Relaxed structures from a DFT study of the etch step (*N)3Si(NH2) + HF(g) + H2O(g) → (*N)2SiF(NH2) + *NH + H2O(g) (HF breaking the Si-N back bond, with H2O as the proton's relay) on amorphous Si3N4 with 4.3 NH2 and 4.3 NH per nm²

They can include metastable forms, forms that only their symmetry keeps from distorting, and reference structures, such as a clean host or a free molecule. Many lattices were held, and may come from another functional. Learned potentials proposed many of the starting structures, and made any amorphous part.

A slab (1 F, 31 H, 46 N, 1 O and 31 Si atoms), relaxed in r2SCAN+rVV10 with the first 39 atoms held:
110
Lattice="10.7284 0 0 0.5929 10.8538 0 0 0 25" pbc="T T F"
H 2.188 4.547 6
H 5.754 2.33 6.18
H 10.494 4.261 6.169
H 3.997 7.335 6.398
H 6.981 8.052 6.418
H 3.483 2.948 6.589
H 6.258 10.457 6.727
H 5.228 4.859 6.786
Si 1.007 4.577 6.898
H 1.956 8.568 7.009
H 10.335 1.802 7.179
N 3.734 6.919 7.282
Si 5.192 1.868 7.478
N 3.711 2.662 7.536
N 8.811 6.255 7.483
H 2.967 10.382 7.474
N 5.474 0.144 7.553
H 8.732 0.884 7.606
H 11.187 8.916 7.608
N 0.959 6.191 7.706
Si 7.428 7.49 7.714
N 8.138 0.096 7.828
Si 4.791 5.75 7.882
Si 2.231 7.385 7.867
N 10.335 8.554 8.019
N 1.193 3.546 8.275
Si 10.277 6.88 8.401
N 3.258 10.443 8.433
Si 10.619 2.415 8.501
N 6.178 6.616 8.522
Si 6.697 0.455 8.707
N 6.376 2.136 8.839
Si 2.889 3.427 8.774
Si 9.291 9.658 8.783
Si 8.696 4.95 8.914
N 7.897 8.588 8.904
N 9.094 3.269 8.985
N 3.942 4.813 9.137
N 2.371 7.853 9.543
Si 2.258 0.793 9.619
N 0.537 1.144 9.571
Si 3.487 9.261 9.631
Si 7.498 3.029 9.841
N 9.801 5.964 9.782
N 7.274 4.74 9.891
N 3.079 2.256 9.993
N 4.979 8.632 10.018
Si 6.641 8.909 10.042
Si 6.427 6.201 10.218
N 7.094 10.527 10.34
N 9.638 10.535 10.32
Si 3.93 5.091 10.824
N 3.415 10.555 10.812
Si 10.519 0.282 10.909
Si 1.968 7.056 11.1
N 7.046 7.584 11.093
N 5.011 6.285 11.247
N 2.304 5.336 11.278
Si 10.018 5.74 11.438
N 7.796 2.458 11.464
Si 8.41 10.341 11.506
Si 3.662 2.45 11.613
N 4.652 3.786 11.585
Si 4.706 7.941 11.631
N 0.944 9.68 11.609
N 10.515 4.114 11.808
N 11.107 7.04 11.751
N 4.736 1.265 12.239
N 3.027 7.984 12.152
N 10.488 1.351 12.302
Si 9.439 2.771 12.292
Si 4.367 10.706 12.27
Si 1.437 4.245 12.371
Si 10.616 8.558 12.384
N 8.943 8.862 12.366
Si 6.448 1.78 12.541
H 5.11 3.997 12.471
N 8.71 6.011 12.5
N 2.235 2.716 12.568
Si 7.899 7.5 12.566
N 5.267 9.28 12.602
Si 2.136 9.365 12.816
N 7.379 0.39 12.908
H 8.591 5.323 13.236
Si 1.312 1.427 13.289
N 2.923 10.817 13.316
H 5.564 9.087 13.553
H 7.693 10.638 13.678
N 6.193 2.902 13.809
N 9.04 3.243 13.921
N 0.84 8.785 13.871
N 1.329 4.867 13.995
N 7.036 7.553 14.043
H 0.873 5.77 14.068
H 9.176 0.31 14.197
H 6.984 3.415 14.176
H 9.864 3.655 14.355
H 8.72 2.502 14.538
H 5.495 2.677 14.504
H 2.212 4.916 14.491
H 6.764 6.683 14.478
H 0.993 8.035 14.536
H 7.306 8.244 14.739
H 10.641 9.997 14.712
N 1.011 1.871 14.899
O 10.017 10.721 15.031
H 1.005 2.86 15.11
H 8.751 10.181 15.445
H 0.358 1.344 15.462
F 7.811 9.874 15.611

A slab (1 F, 31 H, 46 N, 1 O and 31 Si atoms), relaxed in r2SCAN+rVV10 with the first 39 atoms held:
110
Lattice="10.7284 0 0 0.5929 10.8538 0 0 0 25" pbc="T T F"
H 2.188 4.547 6
H 5.754 2.33 6.18
H 10.494 4.261 6.169
H 3.997 7.335 6.398
H 6.981 8.052 6.418
H 3.483 2.948 6.589
H 6.258 10.457 6.727
H 5.228 4.859 6.786
Si 1.007 4.577 6.898
H 1.956 8.568 7.009
H 10.335 1.802 7.179
N 3.734 6.919 7.282
Si 5.192 1.868 7.478
N 3.711 2.662 7.536
N 8.811 6.255 7.483
H 2.967 10.382 7.474
N 5.474 0.144 7.553
H 8.732 0.884 7.606
H 11.187 8.916 7.608
N 0.959 6.191 7.706
Si 7.428 7.49 7.714
N 8.138 0.096 7.828
Si 4.791 5.75 7.882
Si 2.231 7.385 7.867
N 10.335 8.554 8.019
N 1.193 3.546 8.275
Si 10.277 6.88 8.401
N 3.258 10.443 8.433
Si 10.619 2.415 8.501
N 6.178 6.616 8.522
Si 6.697 0.455 8.707
N 6.376 2.136 8.839
Si 2.889 3.427 8.774
Si 9.291 9.658 8.783
Si 8.696 4.95 8.914
N 7.897 8.588 8.904
N 9.094 3.269 8.985
N 3.942 4.813 9.137
N 2.371 7.853 9.543
Si 2.26 0.796 9.616
N 0.539 1.138 9.562
Si 3.482 9.258 9.627
Si 7.496 3.029 9.842
N 9.796 5.97 9.786
N 7.274 4.742 9.892
N 3.076 2.26 9.999
N 4.978 8.626 9.994
Si 6.636 8.919 10.034
Si 6.422 6.198 10.217
N 7.098 10.531 10.343
N 9.642 10.524 10.312
Si 3.917 5.091 10.824
N 3.418 10.555 10.811
Si 10.521 0.272 10.896
Si 1.965 7.059 11.096
N 7.018 7.599 11.109
N 5.011 6.278 11.245
N 2.289 5.338 11.256
Si 10.036 5.745 11.446
N 7.787 2.462 11.462
Si 8.423 10.342 11.507
Si 3.649 2.449 11.628
N 4.627 3.791 11.605
Si 4.71 7.938 11.61
N 0.967 9.684 11.599
N 10.525 4.116 11.807
N 0.385 7.051 11.76
N 3.038 7.987 12.134
N 4.741 1.268 12.241
Si 4.392 10.704 12.243
N 10.473 1.353 12.27
Si 9.431 2.782 12.285
Si 1.447 4.259 12.392
Si 10.641 8.576 12.414
N 8.966 8.863 12.361
H 5.092 4.008 12.484
N 8.725 6.026 12.509
Si 7.926 7.513 12.539
Si 6.451 1.785 12.56
N 2.215 2.699 12.581
N 5.243 9.27 12.604
Si 2.147 9.357 12.818
N 7.373 0.382 12.894
Si 1.252 1.417 13.237
H 8.587 5.323 13.231
N 2.95 10.823 13.318
H 5.885 9.148 13.381
H 7.918 10.696 13.746
N 6.195 2.874 13.842
N 9.028 3.248 13.907
N 0.865 8.819 13.866
N 1.436 4.926 13.981
N 7.054 7.675 14.038
H 1.37 5.932 14.054
H 6.942 3.458 14.188
H 6.373 6.95 14.245
H 9.885 3.544 14.374
H 8.644 2.494 14.469
H 5.396 2.788 14.46
H 2.138 4.568 14.616
H 0.96 8.158 14.625
N 0.792 1.818 14.832
H 7.674 7.756 14.837
H 2.996 0.002 14.915
H 0.193 1.161 15.314
H 1.534 2.132 15.446
F 3.788 2.6 15.717
O 3.446 0.166 15.805
H 3.712 1.618 15.79
H 4.826 10.466 15.812

A slab (1 F, 29 H, 46 N and 31 Si atoms), relaxed in r2SCAN+rVV10 with the first 39 atoms held:
107
Lattice="10.7284 0 0 0.5929 10.8538 0 0 0 25" pbc="T T F"
H 2.188 4.547 6
H 5.754 2.33 6.18
H 10.494 4.261 6.169
H 3.997 7.335 6.398
H 6.981 8.052 6.418
H 3.483 2.948 6.589
H 6.258 10.457 6.727
H 5.228 4.859 6.786
Si 1.007 4.577 6.898
H 1.956 8.568 7.009
H 10.335 1.802 7.179
N 3.734 6.919 7.282
Si 5.192 1.868 7.478
N 3.711 2.662 7.536
N 8.811 6.255 7.483
H 2.967 10.382 7.474
N 5.474 0.144 7.553
H 8.732 0.884 7.606
H 11.187 8.916 7.608
N 0.959 6.191 7.706
Si 7.428 7.49 7.714
N 8.138 0.096 7.828
Si 4.791 5.75 7.882
Si 2.231 7.385 7.867
N 10.335 8.554 8.019
N 1.193 3.546 8.275
Si 10.277 6.88 8.401
N 3.258 10.443 8.433
Si 10.619 2.415 8.501
N 6.178 6.616 8.522
Si 6.697 0.455 8.707
N 6.376 2.136 8.839
Si 2.889 3.427 8.774
Si 9.291 9.658 8.783
Si 8.696 4.95 8.914
N 7.897 8.588 8.904
N 9.094 3.269 8.985
N 3.942 4.813 9.137
N 2.371 7.853 9.543
Si 2.255 0.785 9.638
N 0.537 1.145 9.57
Si 3.499 9.255 9.626
Si 7.466 3.05 9.83
N 9.811 5.966 9.785
N 7.274 4.753 9.869
N 3.051 2.267 10.008
N 4.999 8.624 9.989
Si 6.662 8.912 10.053
Si 6.442 6.208 10.209
N 9.665 10.432 10.303
N 7.12 10.532 10.345
Si 3.937 5.09 10.83
N 3.441 10.548 10.831
Si 10.493 0.293 10.88
Si 1.995 7.069 11.133
N 7.104 7.566 11.079
N 5.031 6.286 11.246
N 2.324 5.329 11.349
Si 10.076 5.779 11.44
N 7.697 2.566 11.468
Si 8.445 10.328 11.516
Si 3.701 2.444 11.592
N 4.691 3.782 11.555
Si 4.712 7.938 11.598
N 0.991 9.808 11.726
N 10.534 4.13 11.805
N 0.404 7.108 11.75
N 10.181 1.405 12.13
N 4.795 1.261 12.172
Si 9.334 2.876 12.247
N 3.062 8.028 12.153
Si 4.507 10.662 12.213
Si 1.442 4.178 12.425
N 8.99 8.876 12.43
Si 6.461 1.802 12.544
H 5.129 3.991 12.451
N 8.783 6.035 12.528
Si 7.952 7.509 12.548
Si 10.686 8.62 12.47
N 5.409 9.239 12.507
N 2.334 2.679 12.665
N 7.402 0.414 12.877
Si 2.212 9.437 12.889
H 10.201 0.95 13.035
H 8.629 5.333 13.245
H 5.758 9.056 13.445
N 3.236 10.733 13.449
H 7.925 10.73 13.729
Si 2.242 1.49 13.935
N 6.15 2.837 13.869
N 9.036 3.256 13.918
N 0.941 8.817 13.916
N 1.286 4.783 14.047
N 7.039 7.577 14.032
H 0.693 5.602 14.133
H 6.464 6.764 14.228
H 6.871 3.397 14.296
H 9.91 3.532 14.364
H 8.64 2.499 14.466
H 5.356 2.61 14.462
H 2.162 4.986 14.516
F 0.775 1.476 14.586
H 1.084 8.097 14.611
H 7.611 7.765 14.848
N 3.354 1.938 15.176
H 3.151 2.822 15.629
H 3.5 1.236 15.891

A slab (1 F, 29 H, 46 N and 31 Si atoms), relaxed in r2SCAN+rVV10 with the first 39 atoms held:
107
Lattice="10.7284 0 0 0.5929 10.8538 0 0 0 25" pbc="T T F"
H 2.188 4.547 6
H 5.754 2.33 6.18
H 10.494 4.261 6.169
H 3.997 7.335 6.398
H 6.981 8.052 6.418
H 3.483 2.948 6.589
H 6.258 10.457 6.727
H 5.228 4.859 6.786
Si 1.007 4.577 6.898
H 1.956 8.568 7.009
H 10.335 1.802 7.179
N 3.734 6.919 7.282
Si 5.192 1.868 7.478
N 3.711 2.662 7.536
N 8.811 6.255 7.483
H 2.967 10.382 7.474
N 5.474 0.144 7.553
H 8.732 0.884 7.606
H 11.187 8.916 7.608
N 0.959 6.191 7.706
Si 7.428 7.49 7.714
N 8.138 0.096 7.828
Si 4.791 5.75 7.882
Si 2.231 7.385 7.867
N 10.335 8.554 8.019
N 1.193 3.546 8.275
Si 10.277 6.88 8.401
N 3.258 10.443 8.433
Si 10.619 2.415 8.501
N 6.178 6.616 8.522
Si 6.697 0.455 8.707
N 6.376 2.136 8.839
Si 2.889 3.427 8.774
Si 9.291 9.658 8.783
Si 8.696 4.95 8.914
N 7.897 8.588 8.904
N 9.094 3.269 8.985
N 3.942 4.813 9.137
N 2.371 7.853 9.543
Si 2.253 0.785 9.638
N 0.535 1.145 9.574
Si 3.498 9.256 9.628
Si 7.466 3.05 9.827
N 9.813 5.965 9.788
N 7.272 4.752 9.867
N 3.056 2.264 10.001
N 4.997 8.625 9.991
Si 6.66 8.911 10.052
Si 6.442 6.207 10.209
N 9.665 10.43 10.303
N 7.119 10.531 10.344
Si 3.935 5.093 10.831
N 3.436 10.549 10.834
Si 10.493 0.289 10.882
Si 1.992 7.075 11.131
N 7.103 7.566 11.077
N 5.03 6.286 11.245
N 2.318 5.337 11.336
Si 10.079 5.772 11.445
N 7.7 2.562 11.463
Si 8.443 10.325 11.516
Si 3.695 2.439 11.587
N 4.676 3.783 11.564
Si 4.71 7.937 11.6
N 0.989 9.801 11.726
N 10.548 4.123 11.809
N 0.406 7.102 11.765
N 10.178 1.397 12.136
N 4.793 1.259 12.168
Si 9.341 2.874 12.236
N 3.059 8.03 12.151
Si 4.506 10.66 12.215
Si 1.473 4.19 12.422
N 8.987 8.872 12.432
Si 6.461 1.801 12.538
H 5.102 3.994 12.466
N 8.772 6.025 12.517
Si 7.949 7.503 12.545
Si 10.682 8.618 12.475
N 5.407 9.238 12.509
N 2.31 2.653 12.638
N 7.401 0.413 12.875
Si 2.21 9.436 12.891
H 10.181 0.937 13.039
H 8.633 5.337 13.25
H 5.753 9.053 13.448
N 3.234 10.73 13.457
H 7.909 10.724 13.723
Si 2.254 1.492 13.924
N 6.153 2.832 13.863
N 9.015 3.256 13.906
N 0.936 8.83 13.92
N 1.548 4.89 14.009
N 7.037 7.569 14.028
H 1.185 5.832 14.094
H 6.449 6.765 14.222
H 6.865 3.412 14.28
H 9.864 3.568 14.366
H 8.628 2.496 14.455
H 5.363 2.6 14.457
F 0.793 1.516 14.602
H 1.067 8.142 14.649
H 1.247 4.335 14.8
H 7.602 7.758 14.848
N 3.367 2.006 15.131
H 3.312 2.989 15.374
H 3.444 1.444 15.969

A slab (1 F, 29 H, 46 N and 31 Si atoms), relaxed in r2SCAN+rVV10 with the first 39 atoms held:
107
Lattice="10.7284 0 0 0.5929 10.8538 0 0 0 25" pbc="T T F"
H 2.188 4.547 6
H 5.754 2.33 6.18
H 10.494 4.261 6.169
H 3.997 7.335 6.398
H 6.981 8.052 6.418
H 3.483 2.948 6.589
H 6.258 10.457 6.727
H 5.228 4.859 6.786
Si 1.007 4.577 6.898
H 1.956 8.568 7.009
H 10.335 1.802 7.179
N 3.734 6.919 7.282
Si 5.192 1.868 7.478
N 3.711 2.662 7.536
N 8.811 6.255 7.483
H 2.967 10.382 7.474
N 5.474 0.144 7.553
H 8.732 0.884 7.606
H 11.187 8.916 7.608
N 0.959 6.191 7.706
Si 7.428 7.49 7.714
N 8.138 0.096 7.828
Si 4.791 5.75 7.882
Si 2.231 7.385 7.867
N 10.335 8.554 8.019
N 1.193 3.546 8.275
Si 10.277 6.88 8.401
N 3.258 10.443 8.433
Si 10.619 2.415 8.501
N 6.178 6.616 8.522
Si 6.697 0.455 8.707
N 6.376 2.136 8.839
Si 2.889 3.427 8.774
Si 9.291 9.658 8.783
Si 8.696 4.95 8.914
N 7.897 8.588 8.904
N 9.094 3.269 8.985
N 3.942 4.813 9.137
N 2.371 7.853 9.543
Si 2.255 0.785 9.638
N 0.537 1.145 9.57
Si 3.499 9.255 9.627
Si 7.466 3.051 9.83
N 9.811 5.966 9.785
N 7.273 4.753 9.868
N 3.051 2.267 10.008
N 4.999 8.625 9.992
Si 6.662 8.912 10.053
Si 6.443 6.208 10.209
N 9.665 10.432 10.303
N 7.119 10.532 10.346
Si 3.938 5.091 10.83
N 3.441 10.549 10.831
Si 10.493 0.293 10.88
Si 1.994 7.07 11.134
N 7.105 7.566 11.078
N 5.031 6.286 11.246
N 2.325 5.33 11.347
Si 10.074 5.779 11.44
N 7.696 2.567 11.468
Si 8.444 10.329 11.516
Si 3.701 2.444 11.592
N 4.69 3.783 11.556
Si 4.712 7.938 11.601
N 0.99 9.807 11.726
N 10.535 4.131 11.808
N 0.403 7.107 11.754
N 10.178 1.404 12.13
N 4.795 1.261 12.173
Si 9.334 2.876 12.247
N 3.061 8.027 12.155
Si 4.508 10.662 12.213
Si 1.444 4.18 12.424
N 8.988 8.877 12.432
Si 6.461 1.803 12.545
H 5.128 3.991 12.452
N 8.775 6.031 12.523
Si 7.951 7.509 12.548
Si 10.685 8.621 12.471
N 5.409 9.239 12.508
N 2.332 2.677 12.663
N 7.403 0.416 12.877
Si 2.212 9.437 12.89
H 10.208 0.953 13.036
H 8.632 5.335 13.248
H 5.743 9.054 13.451
N 3.237 10.732 13.451
H 7.926 10.731 13.729
Si 2.242 1.49 13.934
N 6.152 2.839 13.869
N 9.041 3.256 13.919
N 0.938 8.823 13.917
N 1.301 4.791 14.046
N 7.048 7.576 14.037
H 0.727 5.624 14.125
H 6.88 3.39 14.298
H 6.524 6.741 14.274
H 9.911 3.548 14.36
H 8.661 2.494 14.472
H 5.362 2.608 14.465
H 2.184 4.984 14.506
F 0.775 1.47 14.586
H 1.078 8.105 14.616
H 7.608 7.841 14.839
N 3.353 1.944 15.173
H 3.157 2.839 15.606
H 3.49 1.255 15.902

A slab (1 F, 29 H, 46 N and 31 Si atoms), relaxed in r2SCAN+rVV10 with the first 39 atoms held:
107
Lattice="10.7284 0 0 0.5929 10.8538 0 0 0 25" pbc="T T F"
H 2.188 4.547 6
H 5.754 2.33 6.18
H 10.494 4.261 6.169
H 3.997 7.335 6.398
H 6.981 8.052 6.418
H 3.483 2.948 6.589
H 6.258 10.457 6.727
H 5.228 4.859 6.786
Si 1.007 4.577 6.898
H 1.956 8.568 7.009
H 10.335 1.802 7.179
N 3.734 6.919 7.282
Si 5.192 1.868 7.478
N 3.711 2.662 7.536
N 8.811 6.255 7.483
H 2.967 10.382 7.474
N 5.474 0.144 7.553
H 8.732 0.884 7.606
H 11.187 8.916 7.608
N 0.959 6.191 7.706
Si 7.428 7.49 7.714
N 8.138 0.096 7.828
Si 4.791 5.75 7.882
Si 2.231 7.385 7.867
N 10.335 8.554 8.019
N 1.193 3.546 8.275
Si 10.277 6.88 8.401
N 3.258 10.443 8.433
Si 10.619 2.415 8.501
N 6.178 6.616 8.522
Si 6.697 0.455 8.707
N 6.376 2.136 8.839
Si 2.889 3.427 8.774
Si 9.291 9.658 8.783
Si 8.696 4.95 8.914
N 7.897 8.588 8.904
N 9.094 3.269 8.985
N 3.942 4.813 9.137
N 2.371 7.853 9.543
Si 2.255 0.785 9.638
N 0.537 1.145 9.57
Si 3.499 9.255 9.626
Si 7.466 3.05 9.83
N 9.811 5.966 9.785
N 7.274 4.753 9.87
N 3.052 2.267 10.008
N 4.999 8.624 9.99
Si 6.662 8.912 10.053
Si 6.442 6.208 10.209
N 9.666 10.433 10.303
N 7.12 10.532 10.346
Si 3.937 5.09 10.83
N 3.442 10.549 10.83
Si 10.494 0.293 10.88
Si 1.995 7.07 11.133
N 7.103 7.566 11.079
N 5.03 6.286 11.245
N 2.324 5.329 11.348
Si 10.076 5.779 11.44
N 7.697 2.566 11.469
Si 8.445 10.329 11.516
Si 3.701 2.444 11.592
N 4.69 3.782 11.556
Si 4.712 7.938 11.599
N 0.991 9.807 11.726
N 10.534 4.13 11.806
N 0.404 7.108 11.751
N 10.181 1.405 12.131
N 4.795 1.261 12.173
Si 9.335 2.876 12.248
N 3.061 8.028 12.153
Si 4.507 10.662 12.214
Si 1.442 4.179 12.424
N 8.99 8.876 12.43
Si 6.461 1.802 12.545
H 5.131 3.991 12.451
N 8.782 6.035 12.528
Si 7.951 7.509 12.547
Si 10.686 8.62 12.47
N 5.409 9.239 12.508
N 2.334 2.679 12.665
N 7.403 0.414 12.878
Si 2.212 9.437 12.89
H 10.201 0.949 13.035
H 8.628 5.333 13.246
H 5.756 9.057 13.447
N 3.236 10.733 13.45
H 7.923 10.727 13.728
Si 2.241 1.491 13.935
N 6.151 2.837 13.869
N 9.038 3.256 13.919
N 0.939 8.82 13.917
N 1.29 4.786 14.047
N 7.04 7.578 14.033
H 0.707 5.612 14.13
H 6.466 6.765 14.23
H 6.872 3.397 14.297
H 9.911 3.536 14.363
H 8.645 2.498 14.468
H 5.357 2.611 14.463
H 2.169 4.983 14.513
F 0.775 1.476 14.588
H 1.082 8.1 14.612
H 7.614 7.766 14.847
N 3.355 1.936 15.176
H 3.148 2.816 15.634
H 3.504 1.23 15.886

A slab (1 F, 29 H, 46 N and 31 Si atoms), relaxed in r2SCAN+rVV10 with the first 39 atoms held:
107
Lattice="10.7284 0 0 0.5929 10.8538 0 0 0 25" pbc="T T F"
H 2.188 4.547 6
H 5.754 2.33 6.18
H 10.494 4.261 6.169
H 3.997 7.335 6.398
H 6.981 8.052 6.418
H 3.483 2.948 6.589
H 6.258 10.457 6.727
H 5.228 4.859 6.786
Si 1.007 4.577 6.898
H 1.956 8.568 7.009
H 10.335 1.802 7.179
N 3.734 6.919 7.282
Si 5.192 1.868 7.478
N 3.711 2.662 7.536
N 8.811 6.255 7.483
H 2.967 10.382 7.474
N 5.474 0.144 7.553
H 8.732 0.884 7.606
H 11.187 8.916 7.608
N 0.959 6.191 7.706
Si 7.428 7.49 7.714
N 8.138 0.096 7.828
Si 4.791 5.75 7.882
Si 2.231 7.385 7.867
N 10.335 8.554 8.019
N 1.193 3.546 8.275
Si 10.277 6.88 8.401
N 3.258 10.443 8.433
Si 10.619 2.415 8.501
N 6.178 6.616 8.522
Si 6.697 0.455 8.707
N 6.376 2.136 8.839
Si 2.889 3.427 8.774
Si 9.291 9.658 8.783
Si 8.696 4.95 8.914
N 7.897 8.588 8.904
N 9.094 3.269 8.985
N 3.942 4.813 9.137
N 2.371 7.853 9.543
Si 2.254 0.785 9.638
N 0.536 1.146 9.574
Si 3.498 9.256 9.628
Si 7.466 3.05 9.827
N 9.813 5.965 9.788
N 7.272 4.752 9.867
N 3.056 2.264 10.001
N 4.997 8.625 9.992
Si 6.66 8.911 10.051
Si 6.442 6.207 10.209
N 9.665 10.431 10.303
N 7.119 10.531 10.345
Si 3.935 5.093 10.831
N 3.438 10.549 10.833
Si 10.493 0.289 10.882
Si 1.992 7.076 11.131
N 7.103 7.566 11.076
N 5.03 6.286 11.245
N 2.319 5.338 11.336
Si 10.079 5.772 11.445
N 7.7 2.562 11.463
Si 8.444 10.326 11.515
Si 3.696 2.439 11.588
N 4.677 3.784 11.565
Si 4.71 7.937 11.601
N 0.989 9.8 11.725
N 10.548 4.124 11.81
N 0.406 7.102 11.766
N 10.179 1.397 12.136
N 4.794 1.259 12.169
Si 9.342 2.874 12.236
N 3.059 8.031 12.152
Si 4.507 10.66 12.215
Si 1.473 4.191 12.423
N 8.987 8.872 12.431
Si 6.462 1.801 12.539
H 5.104 3.994 12.466
N 8.772 6.025 12.517
Si 7.949 7.503 12.545
Si 10.682 8.618 12.475
N 5.408 9.238 12.51
N 2.31 2.655 12.639
N 7.403 0.413 12.876
Si 2.21 9.437 12.891
H 10.18 0.936 13.038
H 8.633 5.337 13.25
H 5.751 9.054 13.45
N 3.234 10.73 13.457
H 7.905 10.721 13.722
Si 2.254 1.492 13.924
N 6.155 2.833 13.863
N 9.017 3.255 13.906
N 0.935 8.832 13.92
N 1.549 4.893 14.009
N 7.039 7.57 14.029
H 1.188 5.836 14.093
H 6.452 6.765 14.224
H 6.867 3.411 14.28
H 9.865 3.569 14.365
H 8.633 2.493 14.456
H 5.365 2.602 14.458
F 0.793 1.515 14.601
H 1.065 8.144 14.65
H 1.246 4.339 14.8
H 7.607 7.758 14.847
N 3.368 2.001 15.132
H 3.308 2.98 15.386
H 3.451 1.43 15.963

A slab (1 F, 29 H, 46 N and 31 Si atoms), relaxed in r2SCAN+rVV10 with the first 39 atoms held:
107
Lattice="10.7284 0 0 0.5929 10.8538 0 0 0 25" pbc="T T F"
H 2.188 4.547 6
H 5.754 2.33 6.18
H 10.494 4.261 6.169
H 3.997 7.335 6.398
H 6.981 8.052 6.418
H 3.483 2.948 6.589
H 6.258 10.457 6.727
H 5.228 4.859 6.786
Si 1.007 4.577 6.898
H 1.956 8.568 7.009
H 10.335 1.802 7.179
N 3.734 6.919 7.282
Si 5.192 1.868 7.478
N 3.711 2.662 7.536
N 8.811 6.255 7.483
H 2.967 10.382 7.474
N 5.474 0.144 7.553
H 8.732 0.884 7.606
H 11.187 8.916 7.608
N 0.959 6.191 7.706
Si 7.428 7.49 7.714
N 8.138 0.096 7.828
Si 4.791 5.75 7.882
Si 2.231 7.385 7.867
N 10.335 8.554 8.019
N 1.193 3.546 8.275
Si 10.277 6.88 8.401
N 3.258 10.443 8.433
Si 10.619 2.415 8.501
N 6.178 6.616 8.522
Si 6.697 0.455 8.707
N 6.376 2.136 8.839
Si 2.889 3.427 8.774
Si 9.291 9.658 8.783
Si 8.696 4.95 8.914
N 7.897 8.588 8.904
N 9.094 3.269 8.985
N 3.942 4.813 9.137
N 2.371 7.853 9.543
Si 2.255 0.785 9.638
N 0.538 1.145 9.57
Si 3.499 9.255 9.627
Si 7.466 3.05 9.83
N 9.811 5.966 9.786
N 7.273 4.753 9.869
N 3.052 2.267 10.007
N 4.999 8.624 9.991
Si 6.662 8.912 10.053
Si 6.443 6.208 10.209
N 9.665 10.433 10.302
N 7.12 10.532 10.346
Si 3.937 5.091 10.83
N 3.442 10.549 10.83
Si 10.493 0.293 10.88
Si 1.994 7.069 11.133
N 7.105 7.566 11.079
N 5.031 6.286 11.246
N 2.324 5.33 11.346
Si 10.074 5.779 11.441
N 7.697 2.567 11.469
Si 8.445 10.329 11.516
Si 3.701 2.444 11.592
N 4.689 3.783 11.557
Si 4.712 7.938 11.6
N 0.991 9.807 11.725
N 10.535 4.132 11.809
N 0.404 7.107 11.754
N 10.18 1.405 12.13
N 4.796 1.261 12.172
Si 9.335 2.876 12.249
N 3.061 8.027 12.154
Si 4.508 10.662 12.213
Si 1.444 4.179 12.424
N 8.99 8.877 12.43
Si 6.461 1.803 12.545
H 5.131 3.992 12.452
N 8.776 6.031 12.524
Si 7.952 7.509 12.548
Si 10.685 8.621 12.47
N 5.409 9.238 12.509
N 2.332 2.677 12.663
N 7.403 0.415 12.878
Si 2.212 9.438 12.889
H 10.207 0.951 13.035
H 8.636 5.338 13.253
H 5.75 9.054 13.449
N 3.237 10.733 13.449
H 7.92 10.727 13.727
Si 2.241 1.489 13.934
N 6.151 2.839 13.869
N 9.038 3.252 13.921
N 0.939 8.822 13.916
N 1.303 4.785 14.048
N 7.05 7.582 14.038
H 0.741 5.626 14.13
H 6.877 3.393 14.297
H 6.506 6.757 14.266
H 9.909 3.54 14.365
H 8.654 2.49 14.47
H 5.359 2.612 14.464
H 2.188 4.962 14.511
F 0.775 1.471 14.587
H 1.081 8.105 14.616
H 7.619 7.821 14.841
N 3.352 1.941 15.174
H 3.148 2.828 15.62
H 3.496 1.243 15.894

A slab (1 F, 29 H, 46 N and 31 Si atoms), relaxed in r2SCAN+rVV10 with the first 39 atoms held:
107
Lattice="10.7284 0 0 0.5929 10.8538 0 0 0 25" pbc="T T F"
H 2.188 4.547 6
H 5.754 2.33 6.18
H 10.494 4.26 6.169
H 3.997 7.335 6.398
H 6.981 8.052 6.418
H 3.483 2.948 6.589
H 6.258 10.457 6.727
H 5.228 4.858 6.786
Si 1.007 4.578 6.898
H 1.956 8.568 7.009
H 10.335 1.802 7.178
N 3.734 6.919 7.282
Si 5.192 1.868 7.478
N 3.711 2.662 7.536
N 8.811 6.255 7.483
H 2.967 10.382 7.474
N 5.474 0.144 7.553
H 8.732 0.884 7.606
H 11.187 8.916 7.608
N 0.959 6.191 7.706
Si 7.428 7.49 7.714
N 8.138 0.096 7.828
Si 4.791 5.75 7.882
Si 2.231 7.385 7.867
N 10.335 8.554 8.019
N 1.193 3.546 8.276
Si 10.277 6.88 8.401
N 3.258 10.443 8.433
Si 10.619 2.415 8.501
N 6.178 6.616 8.522
Si 6.696 0.455 8.708
N 6.376 2.136 8.84
Si 2.89 3.427 8.774
Si 9.291 9.658 8.783
Si 8.696 4.95 8.914
N 7.897 8.588 8.904
N 9.094 3.269 8.985
N 3.942 4.813 9.137
N 2.371 7.853 9.543
Si 2.255 0.785 9.638
N 0.538 1.145 9.57
Si 3.499 9.255 9.626
Si 7.466 3.05 9.83
N 9.811 5.966 9.785
N 7.273 4.753 9.868
N 3.052 2.267 10.007
N 4.999 8.624 9.992
Si 6.662 8.911 10.053
Si 6.443 6.208 10.209
N 9.665 10.433 10.303
N 7.12 10.531 10.346
Si 3.937 5.091 10.83
N 3.442 10.549 10.83
Si 10.493 0.294 10.88
Si 1.995 7.069 11.134
N 7.105 7.566 11.079
N 5.031 6.286 11.246
N 2.324 5.329 11.348
Si 10.075 5.779 11.44
N 7.697 2.567 11.469
Si 8.445 10.329 11.517
Si 3.702 2.444 11.592
N 4.69 3.783 11.555
Si 4.713 7.938 11.601
N 0.991 9.808 11.726
N 10.535 4.131 11.807
N 0.404 7.107 11.753
N 10.181 1.405 12.13
N 4.796 1.261 12.172
Si 9.334 2.876 12.248
N 3.061 8.027 12.154
Si 4.508 10.662 12.213
Si 1.443 4.179 12.424
N 8.99 8.877 12.43
Si 6.461 1.803 12.545
H 5.131 3.993 12.45
N 8.776 6.031 12.524
Si 7.952 7.509 12.548
Si 10.686 8.621 12.47
N 5.409 9.239 12.509
N 2.334 2.678 12.664
N 7.403 0.415 12.878
Si 2.212 9.437 12.89
H 10.206 0.952 13.036
H 8.637 5.336 13.25
N 3.237 10.733 13.449
H 5.746 9.056 13.451
H 7.924 10.73 13.729
Si 2.243 1.49 13.934
N 6.152 2.837 13.87
N 9.038 3.255 13.92
N 0.94 8.821 13.917
N 1.292 4.783 14.048
N 7.051 7.579 14.038
H 0.707 5.608 14.133
H 6.872 3.4 14.295
H 6.514 6.75 14.267
H 9.913 3.529 14.365
H 8.641 2.498 14.466
H 5.357 2.614 14.463
H 2.171 4.979 14.515
F 0.777 1.476 14.588
H 1.082 8.1 14.612
H 7.62 7.823 14.841
N 3.356 1.936 15.175
H 3.149 2.815 15.636
H 3.508 1.228 15.883
